Relaxed structures: Fm-3m Co(110) on F-43m ZnTe(110)

3 cells of Co(110) on 1 of ZnTe(110), with [1-1-2] along [1-10]; the film is strained by +0.3% and +0.3% in the plane and −0.4% along its normal. The learned potential PET-MAD placed the film on the substrate, for up to three pairs of terminations. DFT then relaxed up to 6 Å on each side of the interface, with the rest of the substrate held and the rest of the film rigid, and the same atoms of each slab alone.

The interface (Co30Te9Zn9), relaxed in r2SCAN+rVV10:
48
Lattice="4.303 0 0 0 6.0853 0 0 0 43.2" pbc="T T F"
Te 2.148 4.4 6.603
Zn 4.298 5.62 7.332
Zn 2.15 3.059 8.864
Te 4.3 1.528 8.969
Te 2.152 4.547 11.072
Zn 0.001 6.075 11.116
Te 0 1.521 13.239
Zn 2.151 3.043 13.239
Zn 0 0 15.39
Te 2.151 4.564 15.39
Te 0 1.521 17.542
Zn 2.151 3.043 17.542
Te 2.144 4.583 19.646
Zn 4.295 6.07 19.659
Zn 2.161 2.974 21.683
Te 0.014 1.496 21.789
Te 2.333 4.386 23.949
Zn 3.891 0.648 24.231
Co 0.227 4.523 25.518
Co 1.714 0.456 25.585
Co 3.061 2.51 25.634
Co 3.849 0.479 26.733
Co 0.926 2.483 26.721
Co 2.377 4.525 26.793
Co 1.68 0.469 27.997
Co 3.095 2.496 28.019
Co 0.231 4.525 27.976
Co 3.826 0.465 29.211
Co 0.949 2.497 29.206
Co 2.385 4.527 29.221
Co 1.67 0.471 30.456
Co 3.106 2.497 30.462
Co 0.237 4.526 30.454
Co 3.822 0.47 31.7
Co 0.954 2.499 31.7
Co 2.388 4.527 31.7
Co 1.671 0.47 32.933
Co 3.105 2.499 32.933
Co 0.237 4.527 32.933
Co 3.822 0.47 34.167
Co 0.954 2.499 34.167
Co 2.388 4.527 34.167
Co 1.671 0.47 35.401
Co 3.105 2.499 35.401
Co 0.237 4.527 35.401
Co 3.822 0.47 36.635
Co 0.954 2.499 36.635
Co 2.388 4.527 36.635

The strained slab of Fm-3m Co(110) alone (Co30), relaxed in r2SCAN+rVV10:
30
Lattice="4.303 0 0 0 6.0853 0 0 0 25.6" pbc="T T F"
Co 1.672 0.47 7.377
Co 3.107 2.499 7.377
Co 0.238 4.527 7.377
Co 3.824 0.47 8.435
Co 0.955 2.498 8.435
Co 2.389 4.526 8.435
Co 1.672 0.47 9.7
Co 3.106 2.498 9.7
Co 0.238 4.527 9.7
Co 3.824 0.47 10.928
Co 0.955 2.498 10.928
Co 2.389 4.527 10.928
Co 1.672 0.47 12.175
Co 3.106 2.498 12.175
Co 0.238 4.527 12.175
Co 3.824 0.47 13.417
Co 0.955 2.498 13.417
Co 2.389 4.527 13.417
Co 1.672 0.47 14.651
Co 3.106 2.498 14.651
Co 0.238 4.527 14.651
Co 3.824 0.47 15.885
Co 0.955 2.498 15.885
Co 2.389 4.527 15.885
Co 1.672 0.47 17.119
Co 3.106 2.498 17.119
Co 0.238 4.527 17.119
Co 3.824 0.47 18.353
Co 0.955 2.498 18.353
Co 2.389 4.527 18.353
